Relaxed structures from a DFT study of the reaction Mg(C5H5)2(g) + H* → MgC5H5* + C5H6(g) (exchange with a surface group; the molecule's C atom bonds to the surface group's H atom, and the rest of the molecule stays on the surface) at a surface N atom on H-covered In0.25Ga0.75N(000-1)

They can include metastable forms and reference structures, such as a clean host or a free molecule. Learned potentials proposed many of the starting structures, and made any amorphous part.

A slab (Ga36H27In12N51), relaxed in r2SCAN+rVV10 with the first 45 atoms held:
126
Lattice="11.3176 0 0 -5.6588 9.8013 0 0 0 30" pbc="T T F"
H 0.936 0.057 6
H 2.411 0.795 6
H 7.971 2.415 6
H 6.595 3.324 6
H 8.07 4.062 6
H 2.312 5.682 6
H 0.936 6.591 6
H 2.411 7.329 6
H -3.347 8.949 6
N 1.886 0 6.337
N 7.545 3.267 6.337
N 1.886 6.534 6.337
H 1.886 3.267 6.527
H 4.716 4.901 6.527
H -3.772 6.534 6.527
H 7.545 0 6.707
H -0.943 1.634 6.707
H 4.716 1.634 6.707
H -0.943 4.901 6.707
H -0.943 8.168 6.707
H 4.716 8.168 6.707
Ga 1.886 0 8.277
Ga 7.545 0 8.277
Ga -0.943 1.634 8.277
Ga 4.716 1.634 8.277
In 1.886 3.267 8.277
Ga 7.545 3.267 8.277
Ga -0.943 4.901 8.277
In 4.716 4.901 8.277
In -3.772 6.534 8.277
Ga 1.886 6.534 8.277
Ga -0.943 8.168 8.277
Ga 4.716 8.168 8.277
N 3.772 0 8.928
N 9.431 0 8.928
N 0.943 1.634 8.928
N 6.602 1.634 8.928
N -1.886 3.267 8.928
N 3.772 3.267 8.928
N 0.943 4.901 8.928
N 6.602 4.901 8.928
N -1.886 6.534 8.928
N 3.773 6.534 8.928
N -4.716 8.168 8.928
N 0.943 8.168 8.928
Ga 3.773 0.034 10.908
Ga 1.009 1.615 10.92
Ga 6.517 1.635 10.897
Ga 3.776 3.255 10.889
Ga 1.031 4.917 10.9
Ga 6.529 4.898 10.913
Ga 3.759 6.501 10.891
Ga -4.711 8.168 10.892
Ga 0.941 8.184 10.913
In 9.429 3.249 11.006
In -1.88 6.591 11
In 3.752 9.786 10.995
N 1.928 3.262 11.546
N 7.368 3.264 11.534
N 4.783 8.014 11.492
N 7.385 0.031 11.633
N 4.669 1.653 11.553
N -0.752 4.92 11.571
N 4.664 4.881 11.551
N 7.398 6.518 11.625
N 1.908 6.569 11.566
N -0.868 8.334 11.633
N -3.75 9.771 11.556
N -0.756 1.605 11.714
Ga 1.931 0.016 13.532
Ga 4.683 1.607 13.518
Ga 1.942 3.247 13.525
Ga 4.675 4.907 13.522
Ga 1.905 6.521 13.544
Ga -0.864 1.624 13.629
Ga 7.495 6.598 13.575
In 4.737 8.149 13.597
Ga -0.924 8.247 13.574
Ga 1.789 9.787 13.578
In 7.471 3.255 13.668
In -0.855 4.914 13.66
N 3.771 0.027 14.156
N 9.327 0.107 14.232
N 1.013 1.633 14.181
N 3.815 3.245 14.192
N 1.161 4.869 14.242
N 6.489 5.076 14.246
N 3.707 6.425 14.249
N -1.953 6.672 14.236
N 0.941 8.124 14.218
N 6.456 1.481 14.278
N -1.806 3.152 14.325
N -4.579 8.237 14.283
Ga 3.846 3.311 16.121
Ga 9.344 0.019 16.151
Ga 6.604 1.693 16.209
Ga 6.587 4.897 16.189
Ga -1.944 6.537 16.157
Ga 3.711 6.56 16.192
Ga 1.026 8.106 16.181
Ga -4.675 8.213 16.231
Ga 9.279 3.243 16.251
In -1.937 9.777 16.325
In 0.953 1.535 16.351
In 1.033 5.015 16.399
N 7.46 3.301 16.672
N 4.705 8.209 16.68
N 7.487 0.022 16.766
N -1.104 4.88 16.817
N 4.711 4.955 16.763
N 7.518 6.525 16.782
N -0.832 7.989 16.825
N 10.173 1.628 16.893
N 4.781 1.772 16.864
N 2.095 3.249 16.963
N 2.021 6.736 16.979
N -3.844 9.621 17.136
H 4.683 8.213 17.702
H -1.2 4.935 17.833
H 4.675 4.907 17.781
H -3.775 6.536 17.802
H -0.781 7.923 17.842
H 1.851 9.771 17.785
H 10.121 1.57 17.91
H 4.785 1.877 17.877
H 2.234 3.206 17.971

A slab (C10Ga36H37In12MgN51), relaxed in r2SCAN+rVV10 with the first 45 atoms held:
147
Lattice="11.3176 0 0 -5.6588 9.8013 0 0 0 30" pbc="T T F"
H 0.936 0.057 6
H 2.411 0.795 6
H 7.971 2.415 6
H 6.595 3.324 6
H 8.07 4.062 6
H 2.312 5.682 6
H 0.936 6.591 6
H 2.411 7.329 6
H -3.347 8.949 6
N 1.886 0 6.337
N 7.545 3.267 6.337
N 1.886 6.534 6.337
H 1.886 3.267 6.527
H 4.716 4.901 6.527
H -3.772 6.534 6.527
H 7.545 0 6.707
H -0.943 1.634 6.707
H 4.716 1.634 6.707
H -0.943 4.901 6.707
H -0.943 8.168 6.707
H 4.716 8.168 6.707
Ga 1.886 0 8.277
Ga 7.545 0 8.277
Ga -0.943 1.634 8.277
Ga 4.716 1.634 8.277
In 1.886 3.267 8.277
Ga 7.545 3.267 8.277
Ga -0.943 4.901 8.277
In 4.716 4.901 8.277
In -3.772 6.534 8.277
Ga 1.886 6.534 8.277
Ga -0.943 8.168 8.277
Ga 4.716 8.168 8.277
N 3.772 0 8.928
N 9.431 0 8.928
N 0.943 1.634 8.928
N 6.602 1.634 8.928
N -1.886 3.267 8.928
N 3.772 3.267 8.928
N 0.943 4.901 8.928
N 6.602 4.901 8.928
N -1.886 6.534 8.928
N 3.773 6.534 8.928
N -4.716 8.168 8.928
N 0.943 8.168 8.928
Ga 3.773 0.034 10.906
Ga 1.009 1.615 10.92
Ga 6.516 1.636 10.895
Ga 3.775 3.254 10.889
Ga 1.032 4.916 10.899
Ga 6.529 4.898 10.914
Ga 3.759 6.502 10.891
Ga -4.712 8.168 10.89
Ga 0.941 8.183 10.912
In 9.429 3.247 11.008
In -1.882 6.59 11.001
In 3.754 9.785 10.996
N 7.367 3.264 11.534
N 4.662 4.88 11.547
N 4.786 8.014 11.496
N 7.386 0.032 11.625
N 4.668 1.652 11.553
N 1.927 3.259 11.551
N -0.752 4.921 11.566
N 7.396 6.523 11.629
N 1.909 6.567 11.564
N -0.869 8.335 11.632
N -3.752 9.77 11.56
N -0.752 1.604 11.717
Ga 1.929 0.017 13.531
Ga 4.683 1.608 13.516
Ga 1.943 3.246 13.532
Ga 4.673 4.907 13.516
Ga 1.908 6.518 13.544
Ga -0.865 1.622 13.631
Ga 7.495 6.602 13.579
In 4.744 8.149 13.601
Ga -0.923 8.241 13.572
Ga 1.788 9.784 13.567
In 7.467 3.253 13.671
In -0.849 4.915 13.654
N 3.765 0.025 14.159
N 9.325 0.102 14.222
N 1.014 1.624 14.202
N 3.815 3.244 14.191
N 1.163 4.867 14.248
N 6.485 5.081 14.235
N 3.712 6.425 14.244
N -1.956 6.668 14.228
N 0.943 8.122 14.202
N 6.453 1.474 14.272
N -1.805 3.156 14.307
N -4.571 8.247 14.317
Ga 9.332 0.016 16.142
Ga 3.846 3.315 16.121
Ga 6.604 1.688 16.207
Ga 9.277 3.248 16.232
Ga 6.579 4.894 16.173
Ga -1.936 6.525 16.15
Ga 3.716 6.557 16.188
Ga 1.031 8.103 16.165
Ga -4.683 8.197 16.258
In -1.903 9.768 16.309
In 0.936 1.553 16.368
In 1.031 5.017 16.415
N 7.457 3.302 16.633
N 4.708 8.213 16.688
N 7.481 0.018 16.763
N 10.158 1.627 16.848
N -1.106 4.873 16.819
N 4.712 4.956 16.76
N 7.517 6.517 16.779
N -0.823 7.977 16.783
N 4.777 1.773 16.857
N 2.098 3.245 16.965
N 2.027 6.738 16.959
N -3.826 9.623 17.196
H 4.657 8.218 17.711
H -1.208 4.934 17.835
H 4.681 4.91 17.78
H 7.534 6.475 17.798
H -0.759 7.918 17.801
H 1.836 9.758 17.782
H 10.101 1.578 17.862
H 4.782 1.876 17.872
H 2.228 3.202 17.976
H -2.441 7.431 18.869
H -0.98 9.745 18.881
H 0.1 2.555 19.11
H 10.051 0.204 19.324
Mg -3.742 9.697 19.291
C -2.179 8.02 19.738
C -1.424 9.253 19.738
C 0.329 1.724 19.763
C 10.93 0.505 19.88
C 1.356 1.719 20.739
H 2.057 2.519 20.931
C -5.461 9.557 20.928
C -2.277 7.591 21.076
C -1.083 9.53 21.075
H 5.525 8.591 21.281
H 5.139 0.588 21.413
H -2.798 6.706 21.414
C 1.266 0.51 21.464
C -1.605 8.514 21.886
H 1.921 0.2 22.261
H -1.533 8.47 22.964

A slab (C5Ga36H31In12MgN51), relaxed in r2SCAN+rVV10 with the first 45 atoms held:
136
Lattice="11.3176 0 0 -5.6588 9.8013 0 0 0 30" pbc="T T F"
H 0.936 0.057 6
H 2.411 0.795 6
H 7.971 2.415 6
H 6.595 3.324 6
H 8.07 4.062 6
H 2.312 5.682 6
H 0.936 6.591 6
H 2.411 7.329 6
H -3.347 8.949 6
N 1.886 0 6.337
N 7.545 3.267 6.337
N 1.886 6.534 6.337
H 1.886 3.267 6.527
H 4.716 4.901 6.527
H -3.772 6.534 6.527
H 7.545 0 6.707
H -0.943 1.634 6.707
H 4.716 1.634 6.707
H -0.943 4.901 6.707
H -0.943 8.168 6.707
H 4.716 8.168 6.707
Ga 1.886 0 8.277
Ga 7.545 0 8.277
Ga -0.943 1.634 8.277
Ga 4.716 1.634 8.277
In 1.886 3.267 8.277
Ga 7.545 3.267 8.277
Ga -0.943 4.901 8.277
In 4.716 4.901 8.277
In -3.772 6.534 8.277
Ga 1.886 6.534 8.277
Ga -0.943 8.168 8.277
Ga 4.716 8.168 8.277
N 3.772 0 8.928
N 9.431 0 8.928
N 0.943 1.634 8.928
N 6.602 1.634 8.928
N -1.886 3.267 8.928
N 3.772 3.267 8.928
N 0.943 4.901 8.928
N 6.602 4.901 8.928
N -1.886 6.534 8.928
N 3.773 6.534 8.928
N -4.716 8.168 8.928
N 0.943 8.168 8.928
Ga 3.778 0.032 10.902
Ga 1.004 1.617 10.916
Ga 6.518 1.636 10.898
Ga 3.779 3.258 10.885
Ga 1.029 4.922 10.898
Ga 6.525 4.902 10.921
Ga 3.758 6.499 10.9
Ga -4.713 8.162 10.887
Ga 0.941 8.177 10.915
In 9.421 3.264 11.003
In -1.884 6.584 11.004
In 3.743 9.771 10.99
N 4.668 1.653 11.549
N 1.929 3.268 11.53
N 7.363 3.268 11.541
N 4.788 8.011 11.506
N -3.75 9.764 11.535
N 7.38 0.027 11.633
N -0.748 4.922 11.591
N 4.663 4.88 11.562
N 7.397 6.524 11.648
N 1.909 6.566 11.581
N -0.869 8.329 11.63
N -0.776 1.605 11.675
Ga 1.936 0.002 13.493
Ga 4.688 1.621 13.511
Ga 1.959 3.27 13.502
Ga 4.674 4.904 13.542
Ga -0.901 1.622 13.576
Ga 1.908 6.508 13.572
Ga 7.499 6.609 13.605
In 4.756 8.145 13.614
Ga -0.916 8.232 13.566
Ga 1.785 9.778 13.576
In 7.468 3.269 13.678
In -0.829 4.914 13.687
N 0.999 1.629 14.042
N 3.773 0.025 14.125
N 9.326 0.101 14.224
N 3.816 3.24 14.206
N 0.939 8.118 14.225
N 6.46 1.481 14.269
N -1.805 3.15 14.321
N 1.178 4.856 14.292
N 6.487 5.09 14.266
N 3.716 6.431 14.263
N -1.948 6.669 14.253
N -4.561 8.263 14.342
Ga 9.332 0.014 16.146
In 0.885 1.634 16.131
Ga 6.606 1.692 16.197
Ga 3.774 3.29 16.171
Ga 6.565 4.91 16.208
Ga -1.931 6.517 16.176
Ga 3.716 6.553 16.208
Ga 1.025 8.072 16.189
Ga 9.271 3.25 16.252
Ga -4.66 8.273 16.306
In -1.896 9.764 16.256
In 1.105 4.899 16.519
N 7.452 3.31 16.661
N 4.716 8.223 16.708
N 7.478 0.008 16.758
N -1.09 4.868 16.834
N 4.691 4.941 16.779
N 7.521 6.559 16.815
N -0.841 7.988 16.833
N 10.163 1.623 16.858
N 4.79 1.753 16.869
N 2.02 6.708 16.983
N 2.092 3.101 17.088
N -3.829 9.791 17.138
H 4.646 8.223 17.729
H -1.208 4.909 17.848
H 4.637 4.89 17.797
H -3.758 6.528 17.835
H 1.845 9.768 17.778
H 10.197 1.568 17.876
H 4.867 1.855 17.882
H -0.799 7.953 17.851
Mg 2.35 1.566 18.516
H 4.655 0.188 20.073
H 4.705 2.882 20.068
C 3.81 0.84 20.249
C 3.837 2.261 20.25
C 2.499 0.429 20.579
C 2.543 2.723 20.576
H 2.239 3.757 20.644
H -3.505 9.209 20.657
C 1.71 1.592 20.77
H 0.669 1.611 21.061
